Relaxed structures from a DFT study of one V atom on free-standing monolayer 1H-MoS2 with a vacancy of one Mo and all its six S neighbours

They can include metastable forms and reference structures, such as a clean host or a free molecule. Learned potentials proposed many of the starting structures, and made any amorphous part.

A slab (Mo26S48V, net moment 3 μB), relaxed in r2SCAN+rVV10:
75
Lattice="14.2758 8.2421 0 -14.2758 8.2421 0 0 0 17" pbc="T T F"
S 2.94 1.727 6.802
S -4.767 4.546 6.789
S -1.552 4.452 6.825
S 1.517 4.5 6.8
S 4.705 4.555 6.827
S 7.917 4.601 6.827
S -6.398 7.34 6.817
S -3.188 7.31 6.827
S -0.028 7.325 6.827
S 3.136 7.336 6.823
S 6.35 7.345 6.826
S -9.678 7.372 6.81
S 9.643 7.358 6.824
S -8.017 10.093 6.826
S -4.786 10.098 6.823
S -1.593 10.13 6.827
S 1.525 10.137 6.826
S 4.719 10.111 6.817
S 7.953 10.095 6.789
S 6.295 12.848 6.813
S -3.139 12.919 6.801
S 3.05 12.936 6.81
S -0.028 13.072 6.803
S 11.375 9.914 6.913
Mo 1.37 2.671 8.329
Mo -11.332 8.157 8.348
Mo 9.553 10.966 8.309
Mo -1.63 13.96 8.331
Mo 1.543 13.975 8.349
Mo -1.302 2.596 8.388
Mo 4.634 2.714 8.367
Mo -3.182 5.43 8.355
Mo -6.372 5.494 8.363
Mo -0.032 5.457 8.374
Mo 3.124 5.476 8.365
Mo 6.317 5.499 8.372
Mo 9.532 5.538 8.374
Mo 11.375 8.068 8.387
Mo -4.792 8.247 8.369
Mo -8.017 8.26 8.36
Mo -1.605 8.261 8.372
Mo 1.547 8.273 8.374
Mo 4.736 8.266 8.369
Mo 7.982 8.281 8.355
Mo -6.392 11.006 8.375
Mo -3.182 11.038 8.365
Mo 6.33 11.011 8.363
Mo -0.035 11.111 8.368
Mo 3.113 11.053 8.36
Mo 4.673 13.784 8.358
V 14.075 8.354 8.864
S 2.874 1.703 9.907
S -1.578 4.413 9.905
S -4.755 4.516 9.887
S 1.519 4.471 9.896
S 4.699 4.554 9.912
S 7.92 4.604 9.924
S -6.404 7.336 9.911
S -3.194 7.295 9.908
S -0.029 7.321 9.924
S 3.139 7.332 9.917
S -9.694 7.374 9.896
S 6.36 7.358 9.908
S 9.664 7.4 9.905
S -8.023 10.082 9.913
S -4.782 10.098 9.917
S -1.596 10.135 9.913
S 1.532 10.147 9.913
S 4.719 10.117 9.911
S 7.985 10.1 9.887
S -3.115 12.931 9.897
S 3.042 12.947 9.896
S 6.289 12.852 9.905
S -0.039 13.141 9.908
S 12.441 9.299 10.211

A slab (Mo26S48V, net moment 3 μB), relaxed in r2SCAN+rVV10:
75
Lattice="14.2758 8.2421 0 -14.2758 8.2421 0 0 0 17" pbc="T T F"
S -3.236 12.826 6.637
S -1.509 4.537 6.738
S 1.561 4.531 6.745
S -9.544 7.265 6.739
S 9.532 7.258 6.675
S -6.421 12.766 6.726
S -2.86 1.692 6.757
S -4.673 4.487 6.791
S 4.697 4.51 6.767
S -6.326 7.277 6.775
S -3.132 7.313 6.774
S 3.163 7.347 6.779
S 6.346 7.321 6.768
S 0.023 7.366 6.775
S -11.376 9.891 6.803
S -8.011 10.023 6.76
S -4.761 10.044 6.75
S 8.034 10.046 6.785
S -1.526 10.148 6.765
S 4.779 10.096 6.788
S 1.562 10.18 6.792
S 6.416 12.778 6.783
S 3.201 12.917 6.761
S 0.094 13.183 6.789
Mo -1.781 13.906 8.137
Mo 11.183 7.982 8.185
Mo -4.803 13.694 8.25
Mo -1.328 2.79 8.302
Mo 1.384 2.79 8.304
Mo -6.275 5.437 8.336
Mo -9.455 5.47 8.338
Mo -3.113 5.457 8.323
Mo 0.022 5.5 8.32
Mo 3.153 5.48 8.318
Mo 6.305 5.455 8.302
Mo -11.14 7.954 8.311
Mo -7.94 8.207 8.316
Mo -4.74 8.218 8.317
Mo 4.765 8.248 8.329
Mo 7.981 8.21 8.311
Mo -1.559 8.285 8.325
Mo 1.585 8.302 8.333
Mo -9.621 10.904 8.307
Mo -6.389 10.95 8.294
Mo 9.678 10.88 8.322
Mo -3.156 11.004 8.279
Mo 3.174 11.044 8.33
Mo 6.414 10.959 8.34
Mo -0.012 11.172 8.306
Mo 1.827 14.007 8.344
S 9.639 7.255 9.848
S 11.526 9.778 9.819
S -11.385 9.895 9.811
S -4.754 10.074 9.84
S -1.553 10.174 9.846
S -6.379 12.782 9.837
S -3.174 12.893 9.821
S -7.857 4.538 9.897
S -4.658 4.479 9.868
S -1.507 4.51 9.887
S 1.562 4.518 9.882
S 4.712 4.506 9.853
S -9.555 7.286 9.901
S -6.325 7.295 9.873
S -3.137 7.317 9.87
S 3.166 7.334 9.876
S 6.363 7.3 9.859
S 0.015 7.358 9.879
S -7.999 10.04 9.853
S 8.05 10.026 9.865
S 4.773 10.089 9.882
S 1.543 10.195 9.858
S 3.179 12.914 9.9
S -0.077 13.572 9.875
V -2.153 15.035 10.363

A slab (Mo26S48V, net moment 3 μB), relaxed in r2SCAN+rVV10:
75
Lattice="14.2758 8.2421 0 -14.2758 8.2421 0 0 0 17" pbc="T T F"
S 2.929 1.716 6.812
S -4.759 4.538 6.799
S -1.544 4.452 6.83
S 1.522 4.494 6.81
S 4.708 4.541 6.84
S 7.919 4.59 6.836
S -6.391 7.332 6.828
S -3.18 7.306 6.837
S -0.021 7.323 6.837
S 3.141 7.329 6.834
S 6.354 7.335 6.836
S 9.644 7.345 6.83
S -9.669 7.363 6.822
S -8.017 10.083 6.839
S -4.782 10.091 6.834
S -1.584 10.128 6.84
S 1.531 10.135 6.838
S 4.726 10.102 6.828
S 7.961 10.086 6.799
S 6.305 12.839 6.824
S -3.135 12.912 6.81
S 3.06 12.926 6.821
S -0.027 13.081 6.812
S 11.38 9.908 6.923
Mo 1.365 2.663 8.342
Mo 9.563 10.957 8.319
Mo -1.629 13.963 8.342
Mo -1.289 2.599 8.391
Mo 4.632 2.7 8.38
Mo -3.175 5.425 8.364
Mo -6.364 5.486 8.373
Mo -0.024 5.455 8.383
Mo 3.128 5.468 8.375
Mo 6.321 5.488 8.383
Mo 9.535 5.527 8.383
Mo -11.327 8.143 8.36
Mo 11.376 8.05 8.391
Mo -4.785 8.24 8.38
Mo -8.01 8.25 8.373
Mo -1.597 8.258 8.383
Mo 1.553 8.269 8.386
Mo 4.742 8.257 8.38
Mo 7.986 8.271 8.364
Mo -6.39 10.997 8.386
Mo -3.176 11.033 8.375
Mo 3.121 11.046 8.372
Mo 6.338 11.002 8.373
Mo -0.027 11.114 8.38
Mo 4.683 13.775 8.368
Mo 1.556 13.971 8.36
V 14.121 8.326 8.909
S 2.862 1.683 9.925
S -1.569 4.41 9.912
S -4.746 4.508 9.897
S 1.524 4.464 9.906
S 4.702 4.543 9.922
S 7.923 4.594 9.935
S -6.395 7.327 9.922
S -3.186 7.29 9.918
S -0.022 7.318 9.935
S 3.144 7.324 9.927
S 6.365 7.348 9.918
S -9.683 7.363 9.908
S 9.668 7.388 9.912
S -8.021 10.072 9.925
S -4.776 10.091 9.928
S -1.588 10.133 9.922
S 1.538 10.145 9.925
S 4.728 10.108 9.922
S 7.993 10.09 9.897
S 6.298 12.842 9.916
S -3.109 12.925 9.906
S 3.053 12.938 9.908
S -0.031 13.156 9.925
S 12.433 9.301 10.201

A slab (Mo26S48V, net moment 3 μB), relaxed in r2SCAN+rVV10:
75
Lattice="14.2758 8.2421 0 -14.2758 8.2421 0 0 0 17" pbc="T T F"
S -1.211 0.707 6.875
S 2.892 1.76 6.934
S -4.814 4.57 6.935
S 1.518 4.61 6.91
S 3.129 7.389 6.949
S -4.837 10.08 6.949
S 7.913 10.125 6.935
S -3.23 12.863 6.91
S -0.077 13.088 6.93
S -1.587 4.325 6.977
S -8.036 4.639 6.954
S 4.692 4.598 6.957
S 7.897 4.629 6.951
S -3.226 7.282 6.965
S -0.061 7.332 6.951
S -9.748 7.398 6.958
S -6.461 7.357 6.951
S 6.359 7.394 6.965
S 9.743 7.456 6.978
S -8.056 10.113 6.952
S -1.637 10.119 6.956
S 1.492 10.158 6.951
S 4.676 10.155 6.951
S 2.996 12.979 6.957
Mo -0.932 2.538 8.501
Mo 4.616 2.749 8.5
Mo -4.853 2.804 8.5
Mo 1.41 2.865 8.501
Mo -3.227 5.402 8.5
Mo -6.426 5.525 8.5
Mo -0.052 5.472 8.5
Mo 3.131 5.549 8.5
Mo 6.308 5.535 8.5
Mo 9.515 5.552 8.499
Mo 11.623 7.782 8.498
Mo -11.397 8.2 8.5
Mo -4.842 8.237 8.5
Mo -8.071 8.288 8.5
Mo -1.641 8.254 8.5
Mo 1.521 8.297 8.5
Mo 4.724 8.315 8.5
Mo 7.987 8.335 8.499
Mo -6.427 11.019 8.5
Mo -3.24 10.998 8.499
Mo 6.28 11.043 8.5
Mo -0.072 11.106 8.499
Mo 3.065 11.083 8.499
Mo -1.765 13.826 8.499
Mo 4.619 13.816 8.5
Mo 1.474 14 8.499
V 0.141 16.384 8.5
S -1.587 4.326 10.023
S -8.036 4.639 10.045
S 4.692 4.598 10.043
S 7.897 4.629 10.048
S -3.226 7.282 10.034
S -0.061 7.332 10.049
S -9.748 7.398 10.042
S -6.46 7.357 10.048
S 6.359 7.394 10.034
S 9.744 7.456 10.02
S -8.055 10.113 10.048
S -1.637 10.12 10.042
S 1.492 10.158 10.048
S 4.676 10.155 10.048
S 2.996 12.979 10.043
S -1.212 0.705 10.125
S 2.893 1.761 10.067
S -4.814 4.57 10.065
S 1.519 4.611 10.09
S 3.129 7.39 10.051
S -4.837 10.08 10.05
S 7.913 10.125 10.064
S -3.229 12.864 10.088
S -0.077 13.089 10.068

A slab (Mo26S48V, net moment 3 μB), relaxed in r2SCAN+rVV10:
75
Lattice="14.2758 8.2421 0 -14.2758 8.2421 0 0 0 17" pbc="T T F"
S 2.938 1.697 6.952
S -4.74 4.531 6.956
S -1.557 4.455 6.953
S 1.54 4.455 6.952
S 4.722 4.531 6.956
S 7.941 4.585 6.952
S -9.649 7.35 6.952
S -6.373 7.321 6.951
S -3.17 7.306 6.951
S -0.009 7.301 6.952
S 3.153 7.306 6.951
S 6.355 7.321 6.951
S 9.631 7.35 6.952
S 11.321 9.939 6.952
S -7.992 10.068 6.955
S -4.759 10.087 6.951
S -1.571 10.115 6.955
S 1.553 10.115 6.955
S 4.742 10.086 6.951
S 7.974 10.068 6.956
S 6.318 12.827 6.952
S -3.096 12.909 6.952
S 3.079 12.908 6.951
S -0.009 13.076 6.95
Mo -1.418 2.645 8.501
Mo 1.401 2.645 8.5
Mo 4.662 2.692 8.499
Mo -3.159 5.449 8.499
Mo -0.009 5.431 8.5
Mo 3.142 5.449 8.499
Mo -6.35 5.477 8.499
Mo 6.332 5.477 8.499
Mo 9.56 5.52 8.499
Mo -11.286 8.134 8.5
Mo 11.268 8.134 8.502
Mo -7.987 8.239 8.499
Mo -4.767 8.238 8.499
Mo -1.585 8.248 8.499
Mo 1.568 8.248 8.499
Mo 4.75 8.238 8.499
Mo 7.969 8.239 8.499
V 14.267 8.236 8.5
Mo 9.597 10.934 8.499
Mo -6.367 10.989 8.499
Mo -3.156 11.025 8.499
Mo 3.139 11.025 8.499
Mo 6.349 10.989 8.499
Mo -0.008 11.087 8.499
Mo 4.698 13.762 8.499
Mo -1.598 13.935 8.499
Mo 1.581 13.934 8.499
S 2.938 1.698 10.049
S -4.74 4.531 10.043
S -1.558 4.457 10.048
S 1.54 4.456 10.047
S 4.723 4.531 10.043
S 7.94 4.585 10.046
S -9.648 7.349 10.047
S -6.373 7.321 10.047
S -3.171 7.306 10.047
S -0.009 7.302 10.046
S 3.153 7.306 10.047
S 6.355 7.321 10.047
S 9.63 7.349 10.048
S 11.319 9.94 10.05
S -7.991 10.068 10.043
S -4.759 10.087 10.047
S -1.57 10.115 10.043
S 1.553 10.115 10.043
S 4.742 10.087 10.047
S 7.974 10.068 10.043
S 6.318 12.827 10.046
S -3.097 12.909 10.047
S 3.079 12.908 10.046
S -0.009 13.077 10.048

A slab (Mo26S48V, net moment 3 μB), relaxed in r2SCAN+rVV10:
75
Lattice="14.2758 8.2421 0 -14.2758 8.2421 0 0 0 17" pbc="T T F"
S 0.006 14.37 6.789
S -1.535 4.409 7.104
S 1.547 4.41 7.103
S -4.715 4.502 7.086
S 4.727 4.502 7.086
S -9.636 7.328 7.102
S -6.35 7.301 7.082
S -3.147 7.277 7.088
S 0.006 7.269 7.094
S 3.159 7.277 7.088
S 6.361 7.302 7.083
S 9.648 7.329 7.103
S -11.356 9.887 7.091
S 11.368 9.887 7.092
S -7.974 10.041 7.087
S 7.986 10.041 7.087
S -4.717 10.077 7.091
S -1.529 10.115 7.113
S 1.541 10.114 7.112
S 4.728 10.078 7.092
S -6.322 12.806 7.075
S 6.333 12.806 7.075
S -3.028 12.918 7.094
S 3.039 12.919 7.095
V 0.007 16.26 8.134
Mo -3.14 5.418 8.639
Mo 0.006 5.404 8.641
Mo 3.152 5.418 8.639
Mo -6.331 5.452 8.625
Mo 6.343 5.452 8.625
Mo -7.964 8.216 8.634
Mo -4.742 8.218 8.63
Mo -1.568 8.226 8.636
Mo 1.579 8.225 8.636
Mo 4.753 8.218 8.63
Mo 7.975 8.216 8.635
Mo -9.6 10.905 8.632
Mo 9.612 10.905 8.632
Mo -6.348 10.97 8.627
Mo -3.107 11.021 8.644
Mo 3.118 11.021 8.645
Mo 6.359 10.971 8.628
Mo -4.706 13.735 8.626
Mo 4.717 13.735 8.625
Mo -1.593 14.066 8.612
Mo 1.605 14.066 8.613
Mo -1.394 2.598 8.652
Mo 1.406 2.598 8.651
Mo -11.27 8.1 8.668
Mo 11.281 8.1 8.67
Mo 0.007 11.039 8.69
S 0.006 13.142 10.087
S -1.541 4.423 10.189
S 1.553 4.423 10.189
S -4.728 4.502 10.173
S 4.739 4.502 10.173
S -9.614 7.313 10.199
S -6.348 7.297 10.176
S -3.153 7.28 10.182
S 0.006 7.276 10.186
S 3.165 7.28 10.182
S 6.359 7.297 10.177
S 9.625 7.313 10.199
S -11.302 9.931 10.197
S 11.314 9.931 10.197
S -7.971 10.046 10.172
S 7.983 10.047 10.172
S -4.732 10.075 10.173
S -1.549 10.089 10.21
S 1.561 10.089 10.211
S 4.744 10.075 10.173
S -6.325 12.804 10.173
S 6.337 12.805 10.173
S -3.075 12.92 10.175
S 3.087 12.921 10.175

A slab (Mo26S48V, net moment 3 μB), relaxed in r2SCAN+rVV10:
75
Lattice="14.2758 8.2421 0 -14.2758 8.2421 0 0 0 17" pbc="T T F"
S 9.551 7.338 6.846
S -7.88 10.11 6.842
S -3.011 1.758 6.918
S 3.061 1.851 6.881
S -4.722 4.542 6.947
S -1.506 4.524 6.884
S 1.531 4.458 6.891
S 4.776 4.592 6.861
S 7.956 4.62 6.899
S -9.516 7.341 6.883
S -6.274 7.322 6.913
S -3.105 7.331 6.933
S 6.339 7.382 6.922
S -4.685 10.119 6.914
S -3.076 12.953 6.943
S -7.957 4.628 6.996
S 0.042 7.335 6.956
S 3.166 7.338 6.95
S 7.969 10.139 6.957
S -1.52 10.151 6.967
S 1.591 10.178 7
S 4.737 10.162 6.994
S -0.01 13.118 7.042
S 3.058 13.023 7.07
Mo -1.412 2.68 8.429
Mo 1.414 2.651 8.389
Mo 3.17 5.423 8.445
Mo 6.35 5.517 8.448
Mo 11.158 8.138 8.412
Mo -7.889 8.282 8.419
Mo -10.938 8.395 8.425
Mo -9.495 10.967 8.355
Mo -6.314 11.023 8.442
Mo -4.659 2.714 8.483
Mo 0.028 5.445 8.485
Mo -6.305 5.509 8.505
Mo -3.122 5.462 8.47
Mo 9.543 5.546 8.458
Mo -4.702 8.27 8.469
Mo -1.538 8.269 8.499
Mo 1.6 8.275 8.517
Mo 4.757 8.272 8.503
Mo 7.961 8.281 8.462
Mo 6.364 11.036 8.537
Mo -3.126 11.059 8.491
Mo 0.006 11.122 8.541
Mo -1.643 13.973 8.544
Mo -9.533 5.606 8.558
Mo 3.156 11.101 8.559
Mo 1.505 13.991 8.642
V 13.52 8.4 9.181
S -12.845 8.031 9.638
S 1.603 4.333 9.975
S -4.684 4.544 10.032
S -1.526 4.457 10.002
S 4.747 4.497 9.964
S 7.943 4.61 10
S -3.129 7.318 10.027
S 3.179 7.273 10.029
S 6.369 7.344 10.023
S -6.307 7.377 10.014
S 9.593 7.372 10.002
S -7.953 10.108 9.963
S -4.731 10.119 10.018
S 8.014 10.086 10.039
S -7.912 4.644 10.083
S 0.032 7.304 10.05
S -9.488 7.522 10.051
S -1.561 10.129 10.055
S 1.579 10.142 10.082
S 4.758 10.115 10.078
S -3.142 12.94 10.05
S -0.072 13.039 10.119
S 3.101 12.987 10.116
S 11.718 9.713 10.158
